Relaxed point defects in RbTiWO5F (Ima2)

Each is one defect in a periodic cell, named by the atoms that it adds and removes. Nearby atoms may have rearranged, and its site needn't be the most stable one. Unless it was free, the lattice is the bulk crystal's, which may come from another functional.

O in place of one W atom (F8O41Rb8Ti8W7, charge +1, atomic moments summing to 2.6 μB), loosely relaxed in r2SCAN:
72
Lattice="7.2438 0 -7.3702 7.2438 0 7.3702 7.2438 -10.1456 0" pbc="T T T"
W 10.783 -5.142 -6.807
F 12.815 -8.326 -6.451
F 9.004 -1.826 -6.447
O 11.272 -6.328 -5.259
O 10.608 -3.786 -5.285
O 7.791 -3.808 -5.072
Ti 12.592 -7.371 -4.711
Ti 9.271 -2.822 -4.724
O 11.54 -8.912 -4.146
O 10.081 -1.179 -4.137
O 14.245 -8.509 -3.933
O 7.528 -1.602 -3.378
W 17.986 -10.028 -2.959
Rb 8.999 -6.624 -3.024
Rb 12.776 -3.611 -2.999
W 3.711 -0.114 -2.997
Rb 16.034 -6.217 -2.94
O 14.149 -9.266 -2.84
F 12.488 -6.675 -2.837
F 9.39 -3.496 -2.832
O 16.602 -9.026 -2.668
O 5.158 -1.044 -2.676
O 7.637 -1.536 -2.153
O 14.139 -8.539 -1.683
O 11.352 -8.849 -1.535
O 10.286 -1.265 -1.54
O 3.004 -1.166 -1.381
O 18.751 -9.039 -1.347
Ti 12.428 -7.532 -1.035
Ti 9.402 -2.736 -0.986
O 7.787 -3.765 -0.578
O 6.852 -6.345 -0.546
O 13.953 -6.273 -0.463
O 11.264 -6.324 -0.393
O 10.659 -3.767 -0.391
O 14.915 -3.767 -0.408
Rb 16.343 -8.803 0.482
Rb 12.512 -1.339 0.534
Rb 9.147 -8.819 0.624
Rb 5.263 -1.339 0.589
W 7.154 -5.03 0.664
O 5.417 -4.41 0.656
F 12.763 -8.34 0.779
O 16.302 -5.72 0.802
W 14.381 -5.035 0.79
F 8.998 -1.816 0.758
O 9.053 -5.699 0.9
W 10.796 -5.155 1.111
O 12.666 -4.411 1.053
O 6.724 -6.24 2.145
O 7.682 -3.782 2.116
O 14.066 -6.356 2.222
O 11.345 -6.373 2.319
O 10.351 -3.827 2.29
Ti 8.898 -2.533 2.632
Ti 12.859 -7.675 2.661
O 10.315 -1.224 3.049
O 11.443 -8.96 3.064
O 14.126 -8.869 3.177
O 7.617 -1.318 3.162
Rb 12.617 -4.008 4.375
O 16.281 -9.612 4.524
F 12.735 -7.009 4.543
F 8.969 -3.196 4.53
O 5.434 -0.597 4.523
W 7.236 -0.051 4.519
O 14.158 -8.885 5.903
O 7.576 -1.331 5.896
Ti 12.747 -7.826 6.359
Ti 9.016 -2.379 6.363
O 11.351 -6.4 6.777
O 10.355 -3.829 6.757

O in place of one W atom (F8O41Rb8Ti8W7, charge -1, atomic moments summing to 2.6 μB), loosely relaxed in r2SCAN:
72
Lattice="7.2438 0 -7.3702 7.2438 0 7.3702 7.2438 -10.1456 0" pbc="T T T"
W 10.785 -5.128 -6.651
F 12.603 -8.378 -6.582
F 9.159 -1.814 -6.448
O 11.171 -6.541 -5.192
O 13.906 -6.39 -5.157
O 10.261 -3.894 -4.989
Ti 12.547 -7.591 -4.761
O 14.473 -8.864 -4.661
Ti 9.013 -2.677 -4.663
O 7.483 -0.945 -4.744
O 11.706 -9.178 -4.134
O 10.254 -1.251 -4.1
O 14.733 -9.994 -3.961
Rb 8.994 -6.464 -3.142
Rb 12.695 -3.861 -2.968
O 16.973 -8.856 -2.912
F 12.538 -6.882 -2.892
F 8.648 -2.98 -2.754
W 11.035 -0.201 -2.811
W 4.06 -0.247 -2.746
O 5.53 -1.13 -2.61
O 14.344 -8.444 -1.604
O 18.631 -8.945 -1.482
O 10.315 -1.225 -1.459
O 11.55 -9.068 -1.434
O 3.139 -1.285 -1.374
Ti 12.911 -7.747 -1.117
Ti 8.743 -2.276 -0.877
O 7.634 -1.04 -0.751
O 11.239 -6.362 -0.532
O 18.469 -6.355 -0.509
O 6.647 -6.284 -0.477
O 13.89 -6.117 -0.516
O 10.278 -3.815 -0.483
O 7.542 -3.753 -0.367
O 14.856 -3.649 -0.361
Rb 16.253 -8.87 0.431
Rb 9.247 -8.8 0.503
Rb 12.571 -1.322 0.64
W 10.783 -5.101 0.652
F 12.882 -8.335 0.819
O 8.936 -5.759 0.849
W 14.38 -5 0.824
Rb 5.294 -1.344 0.79
O 16.178 -5.678 0.913
W 7.201 -5.019 0.931
O 12.529 -4.379 0.919
O 5.283 -4.468 1.013
F 9.295 -1.868 1.02
O 11.242 -6.5 2.126
O 13.947 -6.234 2.248
O 10.3 -4.021 2.326
O 7.646 -3.874 2.308
O 14.795 -3.671 2.261
Ti 12.611 -7.512 2.603
Ti 9.224 -2.669 2.783
O 11.497 -9.04 3.11
O 14.104 -8.835 3.187
O 7.763 -1.293 3.205
O 10.488 -1.477 3.354
Rb 8.79 -6.265 4.282
Rb 12.648 -3.94 4.31
W 14.749 -10.067 4.363
O 16.437 -9.488 4.49
F 12.609 -6.876 4.512
O 5.516 -0.752 4.551
F 8.956 -3.299 4.665
O 14.087 -8.809 5.833
O 7.71 -1.143 5.939
Ti 12.816 -7.653 6.319
Ti 8.956 -2.353 6.415
O 10.315 -3.81 6.959

O in place of one W atom (F8O41Rb8Ti8W7, charge -3, atomic moments summing to 0.9 μB), loosely relaxed in r2SCAN:
72
Lattice="7.2438 0 -7.3702 7.2438 0 7.3702 7.2438 -10.1456 0" pbc="T T T"
W 10.84 -5.139 -6.671
F 12.636 -8.365 -6.542
F 9.165 -1.826 -6.409
O 11.185 -6.552 -5.252
O 13.906 -6.345 -5.094
O 7.616 -3.686 -5.068
O 10.316 -3.95 -4.976
O 7.452 -0.872 -4.824
O 14.395 -8.806 -4.704
Ti 12.582 -7.55 -4.721
Ti 9.113 -2.712 -4.649
O 11.662 -9.132 -4.073
O 10.373 -1.335 -4.11
O 14.479 -9.987 -4.011
Rb 9.052 -6.693 -3.182
Rb 12.72 -3.56 -3.092
F 12.376 -6.779 -2.882
W 10.839 -0.009 -2.857
O 16.627 -9.213 -2.823
F 8.711 -2.99 -2.742
W 3.936 -0.219 -2.726
O 5.411 -1.112 -2.546
O 14.198 -8.361 -1.739
O 10.416 -1.255 -1.465
O 11.451 -9.019 -1.392
O 18.754 -8.951 -1.419
O 3.108 -1.277 -1.285
Ti 12.795 -7.693 -1.133
Ti 8.877 -2.228 -0.891
O 7.721 -1.02 -0.781
O 11.235 -6.324 -0.506
O 13.882 -6.135 -0.452
O 6.667 -6.263 -0.417
O 10.289 -3.793 -0.398
O 7.61 -3.733 -0.361
O 14.867 -3.663 -0.308
Rb 16.219 -8.799 0.196
Rb 9.197 -8.907 0.514
Rb 12.588 -1.289 0.499
W 10.838 -5.078 0.723
Rb 5.344 -1.287 0.692
F 12.917 -8.34 0.796
O 8.964 -5.771 0.893
O 16.217 -5.708 0.902
W 7.243 -5.031 0.87
W 14.425 -5.041 0.887
O 5.307 -4.438 0.994
O 12.561 -4.351 0.966
F 9.32 -1.854 1.049
O 11.289 -6.485 2.137
O 13.98 -6.228 2.287
O 7.653 -3.862 2.312
O 10.316 -4.038 2.385
Ti 12.613 -7.601 2.614
Ti 9.171 -2.706 2.789
O 11.531 -9.009 3.07
O 14.206 -8.8 3.155
O 7.735 -1.337 3.199
O 10.445 -1.492 3.391
Rb 8.893 -6.482 4.148
Rb 12.678 -3.914 4.274
W 14.621 -10.116 4.351
O 16.405 -9.607 4.535
F 12.652 -6.906 4.519
O 5.56 -0.585 4.548
F 8.942 -3.329 4.688
O 14.212 -8.749 5.852
O 7.673 -1.193 5.973
Ti 12.81 -7.753 6.315
Ti 8.933 -2.37 6.431
O 11.265 -6.335 6.808
O 10.322 -3.814 6.969

O in place of one W atom (F8O41Rb8Ti8W7, charge -5, atomic moments summing to 0.8 μB), loosely relaxed in r2SCAN:
72
Lattice="7.2438 0 -7.3702 7.2438 0 7.3702 7.2438 -10.1456 0" pbc="T T T"
W 10.751 -5.028 -6.742
F 9.308 -1.723 -6.486
F 12.658 -8.32 -6.42
O 10.477 -3.827 -5.368
O 11.288 -6.296 -5.225
O 14.83 -9.336 -5.115
O 13.965 -6.23 -5.015
Ti 8.885 -2.63 -4.687
O 7.396 -1.862 -4.654
Ti 12.575 -7.402 -4.644
O 11.254 -8.778 -4.203
O 14.062 -8.746 -4.231
O 10.182 -1.269 -4.007
Rb 8.902 -6.614 -3.37
Rb 12.589 -3.46 -3.338
W 10.964 -10.131 -2.946
O 5.256 -0.803 -2.935
W 17.856 -10.114 -2.769
F 9.219 -3.376 -2.809
F 12.662 -6.903 -2.748
O 16.354 -9.279 -2.507
O 11.387 -8.859 -1.553
O 3.108 -1.197 -1.463
O 7.603 -1.574 -1.446
O 18.645 -8.895 -1.3
O 10.418 -1.222 -1.31
Ti 8.979 -2.438 -1.051
Ti 12.774 -7.73 -0.876
O 14.054 -8.807 -0.698
O 13.962 -6.104 -0.631
O 7.872 -3.995 -0.479
O 6.953 -6.494 -0.304
O 10.498 -3.817 -0.324
O 11.363 -6.367 -0.208
O 15.023 -3.647 -0.154
Rb 9.216 -8.612 0.182
Rb 5.496 -1.108 0.262
O 16.345 -5.856 0.619
Rb 16.467 -8.976 0.66
Rb 12.76 -1.151 0.68
W 7.192 -5.069 0.826
W 14.429 -5.079 0.847
O 5.485 -4.386 0.751
W 10.817 -5.057 0.929
F 8.946 -1.82 0.895
F 12.179 -8.452 1.003
O 9.113 -5.758 1.111
O 12.726 -4.367 1.112
O 13.994 -6.622 1.962
O 7.71 -3.808 2.227
O 10.42 -3.752 2.38
O 11.385 -6.21 2.518
O 15.17 -4.36 2.454
Ti 12.555 -7.568 2.723
Ti 9.044 -2.59 2.719
O 10.238 -1.165 3.111
O 13.99 -8.906 3.184
O 7.586 -1.368 3.273
O 11.286 -8.816 3.389
Rb 12.845 -3.613 4.239
Rb 8.958 -6.484 4.309
W 7.161 -0.003 4.456
O 16.212 -9.52 4.575
F 12.926 -6.894 4.604
F 8.931 -3.254 4.612
O 5.389 -0.618 4.615
O 14.068 -8.933 5.961
O 7.637 -1.304 5.969
Ti 12.717 -7.753 6.42
Ti 9.032 -2.332 6.398
O 10.424 -3.822 6.677
O 11.515 -6.301 6.828

Rb in place of one F atom (F7O40Rb9Ti8W8, charge +2), loosely relaxed in r2SCAN:
72
Lattice="7.2438 0 -7.3702 7.2438 0 7.3702 7.2438 -10.1456 0" pbc="T T T"
W 10.691 -5.098 -6.856
F 12.704 -8.289 -6.496
F 9.086 -1.453 -6.238
O 10.332 -3.689 -5.475
O 11.307 -6.23 -5.272
Ti 12.629 -7.338 -4.754
O 7.768 -4.005 -4.825
Ti 9.039 -2.731 -4.618
O 14.035 -8.863 -4.18
O 11.346 -8.821 -4.173
O 10.477 -1.399 -4.063
O 7.7 -1.341 -4.108
Rb 12.265 -3.636 -3.481
Rb 8.984 -6.42 -3.139
W 10.807 -10.073 -2.977
W 7.154 -0.019 -2.977
W 10.825 -0.045 -2.919
O 16.337 -9.583 -2.816
F 12.7 -6.74 -2.843
O 5.44 -0.622 -2.766
F 9.328 -3.325 -2.746
Rb 15.207 -4.737 -2.548
O 18.654 -8.956 -1.45
O 11.375 -8.759 -1.535
O 14.077 -8.774 -1.519
O 10.469 -1.266 -1.412
O 7.733 -1.224 -1.447
O 3.233 -1.128 -1.337
Ti 12.726 -7.678 -1.062
Ti 9.072 -2.339 -1.007
O 7.764 -3.83 -0.601
O 6.829 -6.393 -0.474
O 11.32 -6.168 -0.44
O 13.931 -6.111 -0.442
O 14.967 -3.561 -0.07
O 10.341 -3.571 0.007
Rb 9.08 -8.698 0.185
Rb 16.317 -8.692 0.453
W 7.098 -4.975 0.642
O 5.376 -4.359 0.648
Rb 12.703 -1.267 0.555
Rb 5.582 -1.202 0.602
O 16.267 -5.739 0.749
F 12.713 -8.331 0.818
F 8.968 -1.506 0.845
O 9.026 -5.746 0.925
W 10.738 -5.117 0.891
W 14.316 -4.952 0.917
O 12.63 -4.321 1.169
O 7.661 -3.667 2.032
O 11.424 -6.401 2.227
O 14.119 -6.444 2.211
O 6.727 -6.177 2.226
Ti 9.118 -2.602 2.413
Ti 12.766 -7.566 2.643
O 10.217 -3.998 2.662
O 14.082 -9.108 3.124
O 11.418 -8.954 3.228
O 10.463 -1.298 3.24
Rb 9.141 -7.227 3.405
O 7.896 -1.581 3.517
Rb 12.608 -3.707 4.387
F 12.823 -6.981 4.532
W 7.189 -0.142 4.455
O 16.315 -9.508 4.556
O 5.484 -0.788 4.589
O 14.062 -8.991 5.868
O 7.822 -1.277 6.034
Ti 12.727 -7.803 6.325
O 10.24 -3.839 6.58
O 11.345 -6.367 6.772
Ti 9.192 -2.148 6.756

Rb in place of one F atom (F7O40Rb9Ti8W8, charge +4), relaxed in r2SCAN:
72
Lattice="7.2438 0 -7.3702 7.2438 0 7.3702 7.2438 -10.1456 0" pbc="T T T"
W 10.748 -5.075 -6.696
F 12.763 -8.322 -6.552
F 8.987 -1.624 -6.355
O 11.386 -6.293 -5.259
O 10.396 -3.772 -5.333
O 7.754 -3.987 -4.94
Ti 12.734 -7.407 -4.787
Ti 9.006 -2.725 -4.628
O 11.385 -8.881 -4.227
O 14.058 -8.88 -4.214
O 10.439 -1.388 -4.191
O 7.704 -1.35 -4.142
Rb 8.905 -6.529 -3.058
W 10.806 -0.072 -3.019
W 7.174 -0.024 -3.003
W 10.855 -9.975 -2.896
O 16.343 -9.567 -2.88
F 12.766 -6.787 -2.9
Rb 14.735 -4.625 -2.757
Rb 11.776 -3.694 -2.755
Rb 5.511 -3.619 -2.785
O 5.461 -0.607 -2.769
F 9.113 -3.301 -2.741
O 11.354 -8.737 -1.565
O 18.628 -8.968 -1.515
O 14.097 -8.775 -1.543
O 10.487 -1.354 -1.543
O 7.728 -1.203 -1.461
O 3.241 -1.114 -1.321
Ti 12.826 -7.643 -1.098
Ti 9.041 -2.293 -0.964
O 6.829 -6.36 -0.687
O 11.36 -6.037 -0.694
O 13.976 -6.193 -0.481
O 7.778 -3.765 -0.502
O 14.973 -3.642 -0.217
O 10.317 -3.49 0.239
W 7.172 -5.13 0.546
Rb 16.257 -8.586 0.637
Rb 12.703 -1.249 0.603
Rb 9.054 -8.812 0.688
O 9.07 -5.867 0.681
F 12.671 -8.305 0.764
O 16.312 -5.711 0.789
W 10.765 -5.209 0.751
O 5.503 -4.411 0.752
Rb 5.524 -1.209 0.796
F 9.064 -1.246 0.764
W 14.34 -4.949 0.858
O 12.639 -4.348 1.066
O 6.852 -6.281 2.115
O 11.363 -6.33 2.15
O 8.147 -3.868 2.104
O 14.088 -6.445 2.165
Ti 9.191 -2.203 2.399
Ti 12.783 -7.586 2.597
O 9.468 -4.146 2.726
O 14.04 -9.004 3.14
O 7.803 -1.397 3.136
O 11.386 -8.954 3.154
O 10.551 -1.412 3.311
Rb 9.696 -6.859 4.353
O 16.331 -9.557 4.454
F 12.703 -6.994 4.489
O 5.476 -0.778 4.498
W 7.152 -0.063 4.498
O 7.863 -1.465 5.697
O 14.077 -9.026 5.866
Ti 12.594 -7.765 6.318
Ti 9.235 -2.234 6.616
O 10.357 -3.836 6.683
O 11.387 -6.384 6.83

Rb in place of one F atom (F7O40Rb9Ti8W8, charge +3, atomic moments summing to 0.8 μB), loosely relaxed in r2SCAN:
72
Lattice="7.2438 0 -7.3702 7.2438 0 7.3702 7.2438 -10.1456 0" pbc="T T T"
W 10.712 -5.088 -6.778
F 12.719 -8.292 -6.546
F 9.096 -1.536 -6.232
O 11.323 -6.278 -5.267
O 10.364 -3.766 -5.347
Ti 12.657 -7.389 -4.779
O 7.762 -4.015 -4.846
Ti 9.058 -2.766 -4.57
O 11.357 -8.868 -4.216
O 14.029 -8.897 -4.198
O 7.695 -1.373 -4.119
O 10.468 -1.421 -4.059
Rb 12.289 -3.65 -3.305
Rb 8.994 -6.435 -3.155
W 7.166 -0.054 -2.995
W 10.832 -10.036 -2.941
F 12.744 -6.767 -2.881
W 10.816 -0.052 -2.94
O 16.325 -9.588 -2.842
O 5.438 -0.629 -2.759
F 9.285 -3.33 -2.689
Rb 15.33 -4.849 -2.505
O 11.374 -8.745 -1.575
O 18.623 -8.928 -1.478
O 14.083 -8.768 -1.533
O 7.731 -1.212 -1.454
O 10.471 -1.254 -1.408
O 3.22 -1.1 -1.318
Ti 12.786 -7.658 -1.093
Ti 9.073 -2.305 -0.962
O 6.826 -6.338 -0.574
O 11.313 -6.066 -0.594
O 7.762 -3.767 -0.512
O 13.917 -6.129 -0.432
O 14.947 -3.573 -0.108
O 10.318 -3.49 0.143
Rb 9.071 -8.754 0.169
Rb 16.308 -8.659 0.48
W 7.125 -5.033 0.621
Rb 12.714 -1.253 0.578
Rb 5.565 -1.186 0.613
O 16.27 -5.714 0.749
O 5.427 -4.359 0.743
F 12.686 -8.319 0.778
O 9.046 -5.787 0.84
W 10.758 -5.142 0.81
W 14.319 -4.939 0.92
F 8.891 -1.41 0.86
O 12.611 -4.322 1.165
O 11.404 -6.391 2.142
O 14.1 -6.448 2.2
O 6.762 -6.25 2.162
O 7.838 -3.787 2.154
Ti 9.134 -2.432 2.449
Ti 12.757 -7.57 2.61
O 10.015 -4.061 2.77
O 14.051 -9.073 3.112
O 11.396 -8.966 3.196
Rb 9.134 -7.26 3.314
O 10.487 -1.361 3.282
O 7.844 -1.524 3.432
Rb 12.613 -3.715 4.443
O 16.318 -9.523 4.515
F 12.749 -6.967 4.492
W 7.167 -0.081 4.469
O 5.472 -0.759 4.585
O 14.052 -8.947 5.836
O 7.815 -1.268 5.985
Ti 12.658 -7.765 6.293
O 10.285 -3.792 6.686
Ti 9.183 -2.141 6.736
O 11.37 -6.329 6.795

Rb in place of one O atom (F8O39Rb9Ti8W8, charge +3), loosely relaxed in r2SCAN:
72
Lattice="7.2438 0 -7.3702 7.2438 0 7.3702 7.2438 -10.1456 0" pbc="T T T"
W 10.79 -5.183 -6.804
F 12.908 -8.232 -6.547
F 9.128 -1.859 -6.5
O 11.314 -6.405 -5.256
O 10.354 -3.916 -5.243
Ti 12.646 -7.441 -4.719
Ti 9.136 -2.737 -4.673
O 11.456 -8.864 -4.199
O 14.129 -8.787 -4.18
O 7.783 -1.237 -4.239
O 10.447 -1.397 -4.14
Rb 9.019 -6.44 -3.145
W 7.276 0 -3.033
W 10.865 -0.049 -2.965
F 12.694 -6.81 -2.853
W 10.913 -9.998 -2.825
O 16.387 -9.519 -2.815
F 9.016 -3.309 -2.756
O 5.523 -0.594 -2.797
Rb 12.546 -3.972 -1.919
O 11.377 -8.862 -1.484
O 14.097 -8.826 -1.496
O 10.502 -1.374 -1.493
O 3.191 -1.254 -1.542
O 7.786 -1.242 -1.504
O 18.696 -9.075 -1.449
Ti 12.883 -7.605 -1.031
Ti 9.108 -2.353 -0.957
O 6.795 -6.249 -0.875
O 18.464 -6.539 -0.561
O 11.325 -6.344 -0.51
O 13.972 -6.234 -0.499
O 10.26 -3.876 -0.416
O 14.898 -3.709 -0.374
Rb 5.534 -0.895 0.103
O 7.714 -3.59 0.226
Rb 16.359 -8.759 0.61
W 7.194 -5.285 0.561
O 5.342 -4.574 0.603
O 8.96 -5.919 0.746
Rb 9.127 -8.944 0.766
F 12.694 -8.316 0.81
O 16.205 -5.745 0.849
W 10.78 -5.177 0.761
Rb 12.77 -1.142 0.811
W 14.448 -4.966 0.873
O 12.571 -4.439 0.932
F 9.321 -1.603 0.895
O 11.231 -6.423 2.201
O 13.958 -6.335 2.219
O 6.75 -6.044 2.211
O 10.108 -3.96 2.226
O 14.903 -3.837 2.311
Ti 12.649 -7.508 2.615
Rb 5.59 -2.794 2.594
Ti 9.416 -2.372 2.71
O 14.033 -8.916 3.115
O 7.819 -1.342 3.125
O 11.375 -8.984 3.161
O 10.747 -1.35 3.179
Rb 12.553 -3.792 4.294
W 7.231 -0.03 4.338
O 16.374 -9.536 4.4
Rb 9.078 -6.403 4.356
F 12.557 -6.976 4.503
F 9.009 -3.208 4.504
O 5.514 -0.727 4.473
O 14.109 -8.891 5.774
O 7.755 -1.222 5.861
Ti 12.696 -7.839 6.262
Ti 9.042 -2.381 6.325
O 10.297 -3.919 6.744

Ti in place of one F atom (F7O40Rb8Ti9W8, charge +1), loosely relaxed in r2SCAN:
72
Lattice="7.2438 0 -7.3702 7.2438 0 7.3702 7.2438 -10.1456 0" pbc="T T T"
F 12.821 -8.337 -6.632
W 10.9 -5.03 -6.527
F 8.943 -1.688 -6.384
O 11.309 -6.428 -5.195
O 10.307 -3.87 -5.192
Ti 12.61 -7.656 -4.776
Ti 8.847 -2.694 -4.622
O 11.398 -9.059 -4.411
O 10.405 -1.386 -4.165
O 14.069 -8.911 -4.148
O 7.677 -1.354 -4.097
Rb 8.777 -6.49 -3.015
W 3.727 -0.142 -3.033
W 10.98 -0.12 -3.024
W 14.572 -10.106 -2.853
F 12.675 -6.974 -2.915
Rb 11.826 -4.288 -2.917
O 5.464 -0.717 -2.901
O 16.34 -9.576 -2.792
F 8.92 -3.364 -2.776
O 11.28 -8.873 -1.67
O 18.6 -8.843 -1.541
O 10.454 -1.291 -1.473
O 3.23 -1.17 -1.477
O 13.98 -9 -1.443
O 7.679 -1.381 -1.437
Ti 12.558 -7.763 -1.094
O 14.845 -3.747 -0.873
Ti 9.119 -2.306 -0.851
O 14.026 -6.398 -0.666
O 6.917 -5.971 -0.671
O 11.309 -6.394 -0.553
O 10.228 -3.889 -0.573
O 3.345 -3.702 -0.541
W 14.503 -5.127 0.528
Rb 16.321 -8.628 0.646
O 16.347 -5.615 0.584
Rb 9.194 -8.801 0.707
W 10.885 -5.058 0.707
O 12.67 -4.457 0.672
F 12.557 -8.403 0.786
O 7.962 -3.369 0.783
Rb 12.7 -1.298 0.787
O 9.072 -5.762 0.949
W 7.257 -5.172 0.871
F 9.358 -1.365 0.886
Rb 5.588 -1.349 0.855
O 5.512 -4.398 1.032
O 14.073 -6.429 1.993
O 14.908 -3.836 2.006
O 6.837 -6.422 2.149
O 10.474 -3.791 2.106
O 11.333 -6.36 2.167
Ti 9.013 -2.692 2.433
Ti 12.7 -7.474 2.538
O 14.023 -8.946 3.092
O 11.334 -8.945 3.156
O 7.661 -1.452 3.326
O 10.346 -1.483 3.283
O 8.004 -3.98 3.415
O 16.351 -9.5 4.336
Rb 9.073 -6.568 4.265
F 12.781 -6.856 4.442
Rb 12.496 -3.737 4.381
W 14.591 -9.973 4.482
O 5.489 -0.681 4.564
Ti 7.516 -2.837 4.805
O 14.136 -8.75 5.796
O 7.761 -1.196 5.888
Ti 12.561 -7.649 6.255
Ti 9.332 -2.387 6.578
O 11.482 -6.287 6.868

Ti in place of one F atom (F7O40Rb8Ti9W8, charge +3), loosely relaxed in r2SCAN:
72
Lattice="7.2438 0 -7.3702 7.2438 0 7.3702 7.2438 -10.1456 0" pbc="T T T"
F 12.827 -8.296 -6.606
W 10.985 -4.956 -6.543
F 9.083 -1.627 -6.411
O 11.286 -6.409 -5.25
O 10.274 -3.899 -5.211
Ti 12.542 -7.667 -4.756
Ti 8.828 -2.629 -4.665
O 11.394 -9.023 -4.342
O 14.093 -8.861 -4.181
O 10.453 -1.395 -4.158
O 7.703 -1.303 -4.13
W 3.768 -0.24 -3.001
W 14.62 -10.012 -2.875
F 12.575 -7.003 -2.904
Rb 8.858 -6.494 -2.944
Rb 11.785 -4.336 -2.914
O 5.511 -0.719 -2.923
W 11.031 -0.216 -2.944
O 16.387 -9.569 -2.809
F 8.894 -3.336 -2.811
O 11.323 -8.972 -1.595
O 3.235 -1.326 -1.559
O 14.017 -8.949 -1.479
O 18.645 -8.897 -1.523
O 7.708 -1.345 -1.458
O 10.467 -1.339 -1.492
Ti 12.51 -7.76 -1.07
O 14.969 -3.75 -0.987
Ti 9.049 -2.342 -0.874
O 13.974 -6.337 -0.693
O 6.891 -6.01 -0.595
O 10.229 -3.941 -0.591
O 11.257 -6.433 -0.516
O 3.29 -3.763 -0.545
O 16.309 -5.671 0.6
W 14.535 -5.259 0.646
O 12.672 -4.422 0.623
Rb 16.369 -8.702 0.695
W 10.937 -5.017 0.71
O 7.949 -3.377 0.716
Rb 5.517 -1.272 0.723
Rb 9.129 -8.809 0.784
F 12.635 -8.382 0.805
F 9.371 -1.403 0.826
W 7.326 -5.216 0.917
Rb 12.714 -1.321 0.866
O 9.062 -5.792 0.996
O 5.478 -4.357 1.016
O 14.89 -3.702 1.854
O 14.062 -6.341 2.013
O 11.387 -6.346 2.145
O 10.429 -3.808 2.092
O 6.747 -6.309 2.239
Ti 8.959 -2.662 2.393
Ti 12.552 -7.618 2.623
O 14.063 -8.909 3.102
O 11.373 -8.948 3.185
O 10.384 -1.463 3.202
O 7.741 -1.409 3.309
O 7.934 -3.91 3.357
Rb 12.533 -3.809 4.307
O 16.4 -9.494 4.397
W 14.655 -9.92 4.501
F 12.739 -6.88 4.453
Rb 9.013 -6.438 4.458
O 5.545 -0.743 4.547
Ti 7.381 -2.788 4.746
O 14.151 -8.731 5.801
O 7.757 -1.192 5.889
Ti 12.545 -7.643 6.285
Ti 9.198 -2.441 6.566
O 11.438 -6.288 6.852

Ti in place of one F atom (F7O40Rb8Ti9W8, charge +2, atomic moments summing to 0.9 μB), loosely relaxed in r2SCAN:
72
Lattice="7.2438 0 -7.3702 7.2438 0 7.3702 7.2438 -10.1456 0" pbc="T T T"
F 12.815 -8.315 -6.635
W 10.886 -5.013 -6.56
F 8.971 -1.691 -6.367
O 11.32 -6.424 -5.239
O 10.298 -3.889 -5.203
Ti 12.608 -7.644 -4.79
Ti 8.84 -2.699 -4.615
O 11.399 -9.053 -4.39
O 14.071 -8.901 -4.173
O 10.424 -1.411 -4.147
O 7.686 -1.347 -4.099
Rb 8.785 -6.493 -3.029
W 3.743 -0.162 -3.049
W 11.007 -0.133 -3.03
W 14.593 -10.082 -2.871
F 12.644 -6.982 -2.932
Rb 11.803 -4.299 -2.917
O 5.479 -0.711 -2.905
O 16.364 -9.574 -2.822
F 8.916 -3.357 -2.766
O 11.292 -8.882 -1.674
O 18.612 -8.857 -1.556
O 13.997 -8.966 -1.477
O 10.466 -1.29 -1.468
O 7.702 -1.34 -1.435
O 3.264 -1.156 -1.45
Ti 12.55 -7.763 -1.106
Ti 9.127 -2.28 -0.856
O 14.849 -3.722 -0.825
O 13.999 -6.362 -0.684
O 6.896 -5.988 -0.685
O 11.297 -6.392 -0.555
O 10.225 -3.885 -0.552
O 3.31 -3.708 -0.553
W 14.49 -5.139 0.544
Rb 16.322 -8.655 0.615
O 16.323 -5.627 0.584
Rb 9.203 -8.81 0.706
W 10.871 -5.063 0.705
O 12.648 -4.455 0.691
F 12.582 -8.4 0.768
O 7.942 -3.393 0.817
Rb 12.726 -1.306 0.825
O 9.05 -5.782 0.935
W 7.245 -5.188 0.852
F 9.348 -1.394 0.895
Rb 5.589 -1.326 0.861
O 5.493 -4.4 0.985
O 14.057 -6.417 1.985
O 14.899 -3.835 2.023
O 11.329 -6.385 2.145
O 10.439 -3.825 2.127
O 6.809 -6.377 2.174
Ti 8.982 -2.719 2.448
Ti 12.687 -7.496 2.53
O 11.374 -8.976 3.134
O 14.042 -8.955 3.082
O 10.366 -1.496 3.278
O 7.698 -1.463 3.35
O 8.036 -3.959 3.499
Rb 9.092 -6.545 4.31
O 16.367 -9.512 4.355
F 12.76 -6.868 4.424
Rb 12.527 -3.756 4.374
W 14.604 -9.955 4.488
O 5.516 -0.71 4.569
Ti 7.458 -2.814 4.856
O 14.136 -8.735 5.783
O 7.771 -1.173 5.92
Ti 12.549 -7.64 6.244
Ti 9.323 -2.337 6.579
O 11.447 -6.29 6.836
